Relaxed structures from a DFT study of Pt on Al's site at the antiphase boundary on (112) in RuAl (Pm-3m)

They can include metastable forms and reference structures, such as a clean host or a free molecule. Learned potentials proposed many of the starting structures, and made any amorphous part.

A guest at one site (Al79PtRu80), relaxed in r2SCAN:
160
Lattice="8.4377 0 0 0 10.334 0 0 -1.3438 24.4593" pbc="T T T"
Al 2.109 1.093 0.571
Al 6.329 1.093 0.571
Ru 2.109 3.676 0.573
Ru 6.329 3.676 0.573
Al 2.11 6.26 0.571
Al 6.328 6.26 0.571
Ru 2.11 8.843 0.574
Ru 6.328 8.843 0.574
Ru 0 1.938 1.787
Ru 4.219 1.938 1.787
Al 0 4.521 1.787
Al 4.219 4.522 1.783
Ru 0 7.103 1.79
Ru 4.219 7.104 1.79
Al 0 9.689 1.785
Al 4.219 9.689 1.785
Ru 2.11 0.201 3.002
Ru 6.328 0.201 3.002
Al 2.109 2.784 3.003
Al 6.329 2.784 3.003
Ru 2.108 5.367 3.003
Ru 6.33 5.367 3.003
Al 2.109 7.952 3.003
Al 6.329 7.952 3.003
Al 0 1.052 4.218
Al 4.219 1.053 4.217
Ru 0 3.632 4.22
Ru 4.219 3.632 4.213
Al 0 6.221 4.219
Al 4.219 6.216 4.219
Ru 0 8.806 4.215
Ru 4.219 8.8 4.216
Ru 2.106 1.906 5.433
Ru 6.331 1.906 5.433
Al 2.112 4.483 5.437
Al 6.326 4.483 5.437
Ru 2.111 7.07 5.431
Ru 6.327 7.07 5.431
Al 2.107 9.655 5.433
Al 6.33 9.655 5.433
Ru 0 0.18 6.649
Ru 4.219 0.172 6.641
Ru 0 5.326 6.639
Ru 4.219 5.327 6.644
Al 0 7.912 6.646
Al 0 2.736 6.682
Al 4.219 2.745 6.66
Al 4.219 7.907 6.652
Al 2.104 1.005 7.865
Al 6.333 1.005 7.865
Ru 2.104 3.585 7.869
Ru 6.333 3.585 7.869
Al 2.112 6.159 7.862
Al 6.326 6.159 7.862
Ru 2.115 8.757 7.85
Ru 6.322 8.757 7.85
Al 0 4.421 9.037
Al 4.219 4.431 9.041
Al 0 9.574 9.012
Al 4.219 9.599 9.027
Ru 4.219 1.837 9.115
Ru 0 6.983 9.081
Ru 4.219 7.003 9.098
Ru 0 1.811 9.213
Al 2.125 2.654 10.239
Al 6.312 2.654 10.239
Al 2.113 7.799 10.196
Al 6.324 7.799 10.196
Ru 2.089 0.02 10.383
Ru 6.348 0.02 10.383
Ru 2.114 5.228 10.404
Ru 6.324 5.228 10.404
Al 0 6.076 11.443
Al 4.219 0.943 11.451
Al 4.219 6.124 11.453
Ru 0 8.617 11.47
Ru 4.219 8.722 11.518
Ru 0 3.549 11.569
Ru 4.219 3.555 11.552
Pt 0 0.866 11.823
Ru 2.106 4.214 12.84
Ru 6.332 4.214 12.84
Ru 2.093 9.432 12.803
Ru 6.344 9.432 12.803
Al 2.101 6.851 12.912
Al 6.337 6.851 12.912
Al 2.095 1.679 12.96
Al 6.343 1.679 12.96
Ru 4.219 2.523 13.989
Ru 0 7.708 13.969
Ru 4.219 7.697 13.955
Ru 0 2.586 14.06
Al 0 -0.066 14.225
Al 4.219 -0.074 14.159
Al 0 5.113 14.176
Al 4.219 5.096 14.162
Ru 2.117 0.748 15.294
Ru 6.321 0.748 15.294
Ru 2.113 5.92 15.263
Ru 6.324 5.92 15.263
Al 2.108 8.491 15.333
Al 6.329 8.491 15.333
Al 2.115 3.328 15.359
Al 6.323 3.328 15.359
Al 0 1.583 16.539
Al 4.219 1.583 16.524
Ru 0 4.169 16.539
Ru 4.219 4.159 16.531
Al 4.219 6.749 16.51
Al 0 6.754 16.508
Ru 0 9.316 16.541
Ru 4.219 9.316 16.52
Al 2.112 -0.161 17.734
Al 6.326 -0.161 17.734
Al 2.111 5.012 17.726
Al 6.326 5.012 17.726
Ru 2.108 7.582 17.742
Ru 6.329 7.582 17.742
Ru 2.11 2.418 17.751
Ru 6.327 2.418 17.751
Ru 0 0.678 18.964
Ru 4.219 0.678 18.958
Al 0 3.265 18.958
Al 4.219 3.265 18.957
Ru 0 5.849 18.957
Ru 4.219 5.849 18.956
Al 0 8.43 18.962
Al 4.219 8.431 18.952
Ru 2.109 -1.048 20.175
Ru 6.328 -1.048 20.175
Al 2.11 1.535 20.173
Al 6.327 1.535 20.173
Ru 2.109 4.122 20.172
Ru 6.329 4.122 20.172
Al 2.11 6.703 20.17
Al 6.328 6.703 20.17
Al 0 -0.201 21.391
Al 4.219 -0.2 21.386
Ru 0 2.386 21.389
Ru 4.219 2.386 21.388
Al 0 4.967 21.388
Al 4.219 4.968 21.386
Ru 0 7.551 21.391
Ru 4.219 7.551 21.388
Ru 2.11 0.647 22.602
Ru 6.328 0.647 22.602
Al 2.11 3.23 22.604
Al 6.328 3.23 22.604
Ru 2.109 5.815 22.601
Ru 6.329 5.815 22.601
Al 2.11 8.397 22.606
Al 6.328 8.397 22.606
Ru 0 -1.094 23.817
Ru 4.219 -1.092 23.815
Al 0 1.489 23.818
Al 4.219 1.492 23.818
Ru 0 4.073 23.816
Ru 4.219 4.076 23.815
Al 0 6.656 23.821
Al 4.219 6.658 23.819

A guest at one site (Al79PtRu80), relaxed in r2SCAN:
160
Lattice="8.4377 0 0 0 10.334 0 0 -1.3438 24.4593" pbc="T T T"
Al 2.109 1.098 0.574
Al 6.328 1.098 0.572
Ru 2.109 3.682 0.575
Ru 6.328 3.682 0.576
Al 2.109 6.264 0.58
Al 6.328 6.266 0.574
Ru 2.109 8.847 0.577
Ru 6.328 8.849 0.576
Ru -0.001 1.957 1.791
Ru 4.219 1.957 1.791
Al 0.001 4.54 1.79
Al 4.218 4.54 1.79
Ru 0.001 7.123 1.793
Ru 4.218 7.123 1.793
Al 0 9.707 1.789
Al 4.218 9.707 1.789
Ru 2.109 0.232 3.011
Ru 6.328 0.23 3.006
Al 2.109 2.813 3.007
Al 6.328 2.814 3.012
Ru 2.109 5.393 3.019
Ru 6.328 5.397 3.007
Al 2.109 7.979 3.011
Al 6.328 7.981 3.01
Al 4.221 1.092 4.223
Al 8.435 1.092 4.223
Ru 0.004 3.674 4.227
Ru 4.214 3.674 4.227
Al 4.22 6.257 4.227
Al 8.436 6.257 4.227
Ru 0.001 8.841 4.225
Ru 4.217 8.841 4.225
Ru 2.109 1.955 5.439
Ru 6.328 1.956 5.447
Al 6.328 4.541 5.442
Ru 2.109 7.116 5.446
Ru 6.328 7.116 5.444
Al 2.109 9.7 5.446
Al 6.328 9.703 5.436
Al 2.109 4.522 5.484
Ru 4.224 0.232 6.649
Ru 8.432 0.232 6.649
Al 0.02 2.816 6.664
Al 4.198 2.816 6.664
Ru 0.004 5.394 6.658
Ru 4.215 5.394 6.658
Al 0.003 7.972 6.666
Al 4.215 7.972 6.666
Al 2.109 1.065 7.865
Al 6.328 1.054 7.886
Ru 6.328 3.649 7.858
Al 2.109 6.222 7.891
Al 6.328 6.233 7.889
Ru 2.109 8.822 7.878
Ru 6.328 8.823 7.862
Ru 2.109 3.635 7.995
Al 4.238 9.689 9.038
Al 8.418 9.689 9.038
Ru 0 1.935 9.091
Ru 4.219 1.935 9.091
Al 4.248 4.541 9.056
Al 8.408 4.541 9.056
Ru 0 7.108 9.122
Ru 4.219 7.108 9.122
Al 6.328 2.734 10.214
Al 6.328 7.91 10.241
Al 2.109 7.847 10.255
Ru 2.109 0.049 10.367
Ru 6.328 0.166 10.452
Ru 2.109 5.291 10.458
Ru 6.328 5.342 10.46
Pt 2.109 2.647 10.588
Al 0.027 1.101 11.436
Al 4.192 1.101 11.436
Ru 4.304 3.711 11.541
Ru 8.352 3.711 11.541
Al 0.006 6.26 11.462
Al 4.212 6.26 11.462
Ru 4.223 8.848 11.54
Ru 8.433 8.848 11.54
Ru 2.109 4.087 12.846
Ru 2.109 9.281 12.804
Ru 6.328 9.274 12.836
Al 6.328 1.54 12.918
Ru 6.328 4.148 12.888
Al 6.328 6.719 12.939
Al 2.109 1.531 12.985
Al 2.109 6.661 12.961
Ru 4.229 2.447 13.943
Ru 8.427 2.447 13.943
Ru 0.007 7.623 13.938
Ru 4.212 7.623 13.938
Al 0.007 -0.131 14.135
Al 4.212 -0.131 14.135
Al 0.042 5.032 14.131
Al 4.176 5.032 14.131
Ru 2.109 0.647 15.281
Ru 6.328 0.641 15.255
Al 2.109 3.236 15.333
Al 6.328 3.214 15.347
Ru 2.109 5.839 15.298
Ru 6.328 5.804 15.253
Al 2.109 8.403 15.33
Al 6.328 8.386 15.335
Al 4.224 1.515 16.494
Al 8.433 1.515 16.494
Ru 0 4.088 16.517
Ru 4.218 4.088 16.517
Al 4.229 6.683 16.496
Al 8.428 6.683 16.496
Ru 0.001 9.251 16.516
Ru 4.217 9.251 16.516
Al 2.109 -0.225 17.727
Al 6.328 -0.225 17.716
Ru 6.328 2.35 17.739
Ru 2.109 2.352 17.732
Al 2.109 4.939 17.729
Al 6.328 4.943 17.716
Ru 2.109 7.522 17.739
Ru 6.328 7.521 17.738
Ru 4.22 0.631 18.945
Ru 8.437 0.631 18.945
Al 0.002 3.215 18.944
Al 4.217 3.215 18.944
Ru -0.001 5.8 18.946
Ru 4.219 5.8 18.946
Al 0.001 8.383 18.946
Al 4.217 8.383 18.946
Ru 2.109 -1.087 20.17
Ru 6.328 -1.089 20.164
Al 2.109 1.495 20.163
Al 6.328 1.493 20.167
Ru 2.109 4.079 20.168
Ru 6.328 4.079 20.164
Al 2.109 6.661 20.167
Al 6.328 6.66 20.167
Al 4.22 -0.228 21.38
Al 8.436 -0.228 21.38
Ru 0 2.355 21.381
Ru 4.219 2.355 21.381
Al -0.001 4.939 21.381
Al 4.219 4.939 21.381
Ru 0 7.522 21.381
Ru 4.219 7.522 21.381
Ru 2.109 0.627 22.598
Ru 6.328 0.628 22.599
Al 2.109 3.21 22.601
Al 6.328 3.211 22.601
Ru 2.109 5.793 22.6
Ru 6.328 5.795 22.599
Al 2.109 8.376 22.604
Al 6.328 8.378 22.601
Ru 0 -1.099 23.814
Ru 4.218 -1.099 23.814
Al 0.001 1.485 23.816
Al 4.218 1.485 23.816
Ru 0 4.068 23.815
Ru 4.218 4.068 23.815
Al 0 6.652 23.817
Al 4.219 6.652 23.817

A guest at one site (Al79PtRu80), relaxed in r2SCAN:
160
Lattice="8.4377 0 0 0 10.334 0 0 -1.3438 24.4593" pbc="T T T"
Al 2.1 1.098 0.573
Al 6.319 1.098 0.573
Ru 2.099 3.68 0.574
Ru 6.32 3.68 0.574
Al 2.102 6.265 0.571
Al 6.317 6.265 0.571
Ru 2.1 8.85 0.573
Ru 6.32 8.85 0.573
Ru 4.21 1.963 1.789
Ru 8.428 1.967 1.789
Al 4.21 4.547 1.781
Al 8.428 4.55 1.788
Ru 4.21 7.13 1.793
Ru 8.428 7.135 1.777
Al 4.21 9.714 1.788
Al 8.428 9.717 1.789
Ru 2.101 0.242 3.01
Ru 6.318 0.242 3.01
Al 2.098 2.823 3.011
Al 6.321 2.823 3.011
Ru 2.105 5.408 3.003
Ru 6.314 5.408 3.003
Al 2.098 7.991 3.01
Al 6.321 7.991 3.01
Al 4.21 1.108 4.225
Al 8.428 1.112 4.219
Ru 4.21 3.692 4.212
Ru 8.428 3.702 4.224
Al 4.21 6.277 4.233
Al 8.428 6.289 4.189
Ru 4.21 8.854 4.221
Ru 8.428 8.866 4.223
Ru 2.099 1.972 5.446
Ru 6.32 1.972 5.446
Al 2.104 4.555 5.438
Al 6.315 4.555 5.438
Ru 2.091 7.132 5.445
Ru 6.328 7.132 5.445
Al 2.103 9.719 5.447
Al 6.316 9.719 5.447
Al 4.21 2.814 6.633
Ru 8.428 5.438 6.638
Ru 4.21 0.247 6.659
Ru 8.428 0.264 6.654
Al 8.428 2.839 6.66
Ru 4.21 5.404 6.66
Al 4.21 7.994 6.664
Al 8.428 8.015 6.663
Al 2.105 1.092 7.894
Al 6.314 1.092 7.894
Ru 2.103 3.687 7.87
Ru 6.317 3.687 7.87
Al 2.107 6.27 7.899
Al 6.312 6.27 7.899
Ru 2.098 8.86 7.879
Ru 6.321 8.86 7.879
Ru 4.21 1.993 9.11
Ru 8.428 1.952 9.115
Al 4.21 4.57 9.059
Pt 8.428 4.576 9.09
Ru 4.21 7.147 9.131
Ru 8.428 7.173 9.131
Al 4.21 9.74 9.058
Al 8.428 9.74 9.052
Al 2.094 2.763 10.263
Al 6.325 2.763 10.263
Al 2.109 7.938 10.261
Al 6.31 7.938 10.261
Ru 2.1 0.186 10.459
Ru 6.319 0.186 10.459
Ru 2.131 5.36 10.487
Ru 6.288 5.36 10.487
Al 4.21 1.142 11.444
Al 8.428 1.112 11.458
Al 4.21 6.336 11.477
Al 8.428 6.279 11.453
Ru 8.428 8.869 11.549
Ru 4.21 3.731 11.567
Ru 8.428 3.711 11.582
Ru 4.21 8.897 11.558
Ru 2.098 9.222 12.839
Ru 6.322 9.222 12.839
Al 2.098 1.468 12.947
Al 6.321 1.468 12.947
Ru 2.103 4.042 12.855
Ru 6.316 4.042 12.855
Al 2.099 6.636 12.943
Al 6.32 6.636 12.943
Ru 4.21 2.406 13.932
Ru 4.21 7.58 13.935
Ru 8.428 7.574 13.93
Ru 8.428 2.394 13.951
Al 4.21 -0.171 14.138
Al 8.428 -0.177 14.142
Al 4.21 4.998 14.142
Al 8.428 4.985 14.145
Ru 2.102 0.601 15.271
Ru 6.317 0.601 15.271
Al 2.101 3.178 15.341
Al 6.318 3.178 15.341
Ru 2.1 5.768 15.265
Ru 6.32 5.768 15.265
Al 2.099 8.347 15.334
Al 6.32 8.348 15.334
Al 4.21 1.479 16.497
Al 8.428 1.475 16.5
Ru 8.429 4.049 16.523
Ru 4.21 4.05 16.518
Al 4.21 6.645 16.495
Al 8.428 6.645 16.493
Ru 4.21 9.216 16.519
Ru 8.429 9.215 16.518
Al 2.099 -0.26 17.722
Al 6.32 -0.26 17.722
Ru 2.1 2.318 17.737
Ru 6.319 2.318 17.737
Al 2.102 4.907 17.721
Al 6.318 4.907 17.721
Ru 2.1 7.485 17.734
Ru 6.32 7.485 17.734
Ru 4.21 0.603 18.946
Ru 8.429 0.603 18.947
Al 4.21 3.187 18.944
Al 8.428 3.186 18.947
Ru 4.21 5.771 18.945
Ru 8.429 5.771 18.945
Al 4.21 8.352 18.944
Al 8.428 8.354 18.944
Al 2.1 1.472 20.165
Al 6.319 1.472 20.165
Ru 2.1 4.057 20.165
Ru 6.319 4.057 20.165
Al 2.1 6.639 20.164
Al 6.319 6.639 20.164
Ru 2.101 9.224 20.164
Ru 6.319 9.224 20.164
Al 4.21 -0.245 21.38
Al 8.429 -0.245 21.38
Ru 4.21 2.338 21.379
Ru 8.429 2.339 21.38
Al 4.21 4.923 21.378
Al 8.429 4.923 21.379
Ru 4.21 7.506 21.38
Ru 8.429 7.506 21.377
Ru 2.1 0.616 22.597
Ru 6.319 0.616 22.597
Al 2.1 3.199 22.6
Al 6.32 3.199 22.6
Ru 2.101 5.783 22.596
Ru 6.318 5.783 22.596
Al 2.1 8.366 22.599
Al 6.32 8.366 22.599
Ru 4.21 -1.105 23.813
Ru 8.428 -1.104 23.813
Al 4.21 1.479 23.814
Al 8.428 1.48 23.814
Ru 4.21 4.063 23.811
Ru 8.428 4.064 23.813
Al 4.21 6.646 23.816
Al 8.428 6.65 23.808

A guest at one site (Al79PtRu80), relaxed in r2SCAN:
160
Lattice="8.4377 0 0 0 10.334 0 0 -1.3438 24.4593" pbc="T T T"
Al 2.113 1.088 0.569
Al 6.324 1.088 0.569
Ru 2.129 3.669 0.559
Ru 6.307 3.669 0.559
Al 2.109 6.259 0.574
Al 6.328 6.259 0.574
Ru 2.107 8.841 0.578
Ru 6.329 8.841 0.578
Ru -0.001 1.937 1.792
Ru 4.218 1.966 1.775
Pt -0.001 4.545 1.792
Al 4.218 4.543 1.789
Ru 4.218 7.12 1.808
Ru -0.001 7.15 1.793
Al -0.001 9.711 1.789
Al 4.218 9.711 1.79
Ru 2.107 0.243 3.008
Ru 6.329 0.243 3.008
Al 2.109 2.826 3.009
Al 6.327 2.825 3.01
Ru 2.131 5.415 3.026
Ru 6.306 5.415 3.026
Al 2.114 7.996 3.015
Al 6.323 7.996 3.015
Al -0.001 1.095 4.232
Al 4.218 1.117 4.226
Ru 4.218 3.705 4.226
Al -0.001 6.263 4.222
Ru -0.001 8.846 4.226
Ru 4.218 8.869 4.23
Ru -0.001 3.674 4.258
Al 4.218 6.303 4.268
Ru 2.101 1.977 5.449
Ru 6.335 1.977 5.449
Ru 2.103 7.14 5.45
Ru 6.334 7.14 5.45
Al 2.107 9.727 5.446
Al 6.329 9.727 5.446
Al 2.113 4.557 5.457
Al 6.323 4.557 5.457
Ru -0.001 0.249 6.662
Ru 4.218 0.258 6.658
Al -0.001 2.817 6.711
Al 4.218 2.831 6.667
Ru -0.001 5.414 6.658
Ru 4.218 5.42 6.672
Al -0.001 8.001 6.679
Al 4.218 7.998 6.672
Al 2.109 1.096 7.899
Al 6.328 1.096 7.899
Ru 2.112 3.692 7.882
Ru 6.324 3.692 7.882
Al 2.107 6.263 7.9
Al 6.329 6.263 7.9
Ru 2.11 8.857 7.875
Ru 6.326 8.857 7.875
Ru 4.218 1.967 9.126
Ru 8.437 1.963 9.138
Al -0.001 4.555 9.06
Al 4.218 4.557 9.066
Ru 4.218 7.136 9.127
Ru 8.437 7.132 9.128
Al 4.218 9.724 9.058
Al 8.437 9.72 9.058
Al 2.11 2.747 10.256
Al 6.326 2.747 10.256
Al 2.109 7.915 10.253
Al 6.327 7.915 10.253
Ru 2.108 0.167 10.46
Ru 6.328 0.167 10.46
Ru 2.108 5.334 10.46
Ru 6.328 5.334 10.461
Al 4.218 1.098 11.451
Al 8.437 1.093 11.46
Al 4.218 6.266 11.452
Al 8.437 6.263 11.454
Ru 4.218 3.686 11.556
Ru 8.437 3.682 11.555
Ru 4.218 8.854 11.556
Ru 8.437 8.853 11.553
Ru 2.107 4.056 12.839
Ru 6.328 4.056 12.839
Ru 2.109 9.224 12.836
Ru 6.327 9.224 12.836
Al 2.11 1.478 12.94
Al 6.326 1.478 12.94
Al 2.108 6.646 12.938
Al 6.328 6.646 12.938
Ru 4.218 2.409 13.934
Ru 8.437 2.408 13.934
Ru 4.218 7.576 13.934
Ru 8.437 7.577 13.931
Al 4.218 -0.172 14.138
Al 8.437 -0.173 14.139
Al 4.218 4.996 14.136
Al 8.437 4.995 14.138
Ru 2.109 0.608 15.266
Ru 6.327 0.608 15.266
Al 2.107 3.186 15.332
Al 6.329 3.186 15.332
Ru 2.109 5.775 15.263
Ru 6.326 5.775 15.263
Al 2.108 8.353 15.331
Al 6.328 8.353 15.331
Al 4.218 1.479 16.491
Al 8.437 1.481 16.49
Ru 4.218 4.051 16.51
Ru 8.437 4.053 16.515
Al 4.218 6.646 16.491
Al 8.437 6.652 16.482
Ru 4.218 9.217 16.514
Ru 8.437 9.219 16.514
Al 2.109 -0.257 17.717
Al 6.327 -0.257 17.717
Ru 2.108 2.32 17.73
Ru 6.328 2.32 17.73
Al 2.112 4.91 17.714
Al 6.324 4.91 17.714
Ru 2.108 7.488 17.73
Ru 6.328 7.488 17.73
Ru -0.001 0.607 18.939
Ru 4.218 0.604 18.942
Al -0.001 3.19 18.942
Al 4.218 3.188 18.933
Ru -0.001 5.777 18.925
Ru 4.218 5.773 18.942
Al 4.218 8.354 18.942
Al 8.437 8.359 18.941
Al 2.104 1.472 20.162
Al 6.332 1.472 20.162
Ru 2.113 4.058 20.155
Ru 6.323 4.058 20.155
Al 2.107 6.639 20.16
Al 6.329 6.639 20.16
Ru 2.11 9.225 20.161
Ru 6.326 9.225 20.161
Al -0.001 4.938 21.337
Al -0.001 -0.243 21.371
Al 4.218 -0.245 21.379
Ru -0.001 2.349 21.38
Ru 4.218 2.339 21.362
Al 4.218 4.923 21.383
Ru -0.001 7.514 21.374
Ru 4.218 7.502 21.377
Ru 2.104 0.615 22.593
Ru 6.332 0.615 22.593
Al 2.115 3.197 22.588
Al 6.321 3.197 22.588
Ru 2.101 5.776 22.593
Ru 6.335 5.776 22.593
Al 2.108 8.362 22.601
Al 6.328 8.362 22.601
Ru -0.001 -1.101 23.813
Ru 4.218 -1.123 23.811
Al 4.218 1.447 23.774
Al -0.001 1.483 23.819
Ru 4.218 4.042 23.814
Ru -0.001 4.072 23.781
Al 4.218 6.632 23.816
Al -0.001 6.653 23.81

A guest at one site (Al79PtRu80), relaxed in r2SCAN:
160
Lattice="8.4377 0 0 0 10.334 0 0 -1.3438 24.4593" pbc="T T T"
Pt 2.11 1.103 0.574
Al 6.329 1.1 0.572
Ru 2.11 3.709 0.575
Ru 6.329 3.677 0.591
Al 2.11 6.269 0.572
Al 6.329 6.268 0.573
Ru 2.11 8.83 0.574
Ru 6.329 8.858 0.559
Ru 4.241 1.976 1.807
Ru 8.416 1.976 1.807
Al 4.224 4.557 1.793
Al 8.434 4.557 1.793
Ru 0.002 7.137 1.789
Ru 4.218 7.137 1.789
Al 0 9.72 1.788
Al 4.22 9.72 1.788
Ru 2.11 0.231 3.042
Ru 6.329 0.261 3.009
Al 2.11 2.819 3.005
Ru 2.11 5.404 3.01
Ru 6.329 5.426 3.012
Al 2.11 7.984 3.015
Al 6.329 8.006 3.011
Al 6.329 2.856 3.053
Al 4.225 1.109 4.236
Al 8.432 1.109 4.236
Ru 0.007 3.69 4.229
Ru 4.213 3.69 4.229
Al 0.001 6.279 4.225
Al 4.219 6.279 4.225
Ru 0.009 8.862 4.229
Ru 4.212 8.862 4.229
Ru 2.11 1.966 5.445
Al 6.329 4.559 5.445
Ru 2.11 7.134 5.45
Ru 6.329 7.144 5.448
Al 6.329 9.725 5.44
Ru 6.329 1.974 5.463
Al 2.11 4.559 5.454
Al 2.11 9.71 5.487
Ru 4.224 0.259 6.664
Ru 8.434 0.259 6.664
Al 0.005 2.837 6.672
Al 4.216 2.837 6.672
Ru 4.221 5.426 6.658
Ru 8.437 5.426 6.658
Al 0.002 8.004 6.673
Al 4.218 8.004 6.673
Al 2.11 1.098 7.899
Al 6.329 1.099 7.906
Ru 2.11 3.693 7.877
Ru 6.329 3.696 7.875
Al 2.11 6.264 7.897
Al 6.329 6.268 7.899
Ru 2.11 8.858 7.89
Ru 6.329 8.862 7.874
Ru 0.001 1.972 9.126
Ru 4.219 1.972 9.127
Al -0.001 4.561 9.058
Al 4.221 4.561 9.058
Ru 0.002 7.138 9.127
Ru 4.218 7.137 9.127
Al 4.221 9.727 9.06
Al 8.436 9.728 9.06
Al 2.11 2.75 10.253
Al 6.329 2.752 10.252
Al 2.11 7.914 10.26
Al 6.329 7.918 10.251
Ru 2.11 0.17 10.458
Ru 6.329 0.17 10.459
Ru 2.11 5.337 10.457
Ru 6.329 5.338 10.458
Al 0.002 1.101 11.452
Al 4.219 1.101 11.452
Al 0.001 6.268 11.452
Al 4.219 6.268 11.452
Ru 0.001 3.69 11.552
Ru 4.22 3.69 11.552
Ru 0 8.856 11.553
Ru 4.22 8.856 11.553
Ru 2.11 4.061 12.834
Ru 6.329 4.06 12.835
Ru 2.11 9.226 12.836
Ru 6.329 9.228 12.837
Al 2.11 1.481 12.937
Al 6.329 1.482 12.935
Al 2.11 6.649 12.938
Al 6.329 6.649 12.937
Ru 0 2.413 13.93
Ru 4.22 2.413 13.93
Ru 0 7.579 13.931
Ru 4.22 7.579 13.931
Al 0.002 -0.168 14.135
Al 4.219 -0.168 14.135
Al 0.001 4.999 14.136
Al 4.22 4.999 14.136
Ru 2.11 0.613 15.262
Ru 6.329 0.612 15.26
Al 2.11 3.193 15.323
Al 6.329 3.19 15.331
Ru 2.11 5.779 15.262
Ru 6.329 5.779 15.263
Al 2.11 8.357 15.329
Al 6.329 8.356 15.33
Al 4.222 1.484 16.487
Al 8.436 1.484 16.487
Ru 0.002 4.056 16.512
Ru 4.219 4.056 16.512
Al 0 6.651 16.489
Al 4.22 6.651 16.489
Ru 0.001 9.221 16.511
Ru 4.219 9.221 16.511
Al 2.11 -0.251 17.716
Al 6.329 -0.252 17.708
Ru 2.11 2.329 17.715
Ru 6.329 2.326 17.731
Al 2.11 4.917 17.715
Al 6.329 4.913 17.715
Ru 2.11 7.494 17.727
Ru 6.329 7.492 17.73
Ru 4.224 0.61 18.934
Ru 8.434 0.61 18.933
Al 0.002 3.191 18.94
Al 4.218 3.191 18.94
Ru 4.221 5.776 18.94
Ru 8.437 5.776 18.94
Al 0.005 8.359 18.94
Al 4.215 8.359 18.94
Ru 6.329 -1.104 20.146
Al 2.11 1.492 20.121
Ru 2.11 -1.095 20.163
Al 6.329 1.477 20.167
Ru 2.11 4.071 20.157
Ru 6.329 4.06 20.16
Al 2.11 6.646 20.154
Al 6.329 6.644 20.162
Al 4.225 -0.243 21.367
Al 8.432 -0.243 21.366
Ru 0.008 2.336 21.375
Ru 4.212 2.336 21.375
Al 0.001 4.922 21.378
Al 4.219 4.922 21.378
Ru 0.005 7.509 21.375
Ru 4.215 7.509 21.375
Ru 2.11 0.631 22.564
Ru 6.329 0.601 22.596
Al 2.11 3.211 22.593
Al 6.329 3.19 22.599
Ru 2.11 5.791 22.595
Ru 6.329 5.77 22.593
Al 6.329 8.338 22.557
Al 2.11 8.375 22.602
Ru 4.24 -1.112 23.797
Ru 8.418 -1.112 23.797
Al 0.001 1.478 23.815
Al 4.219 1.478 23.815
Ru 0.002 4.06 23.815
Ru 4.218 4.06 23.815
Al 4.223 6.64 23.81
Al 8.434 6.641 23.81
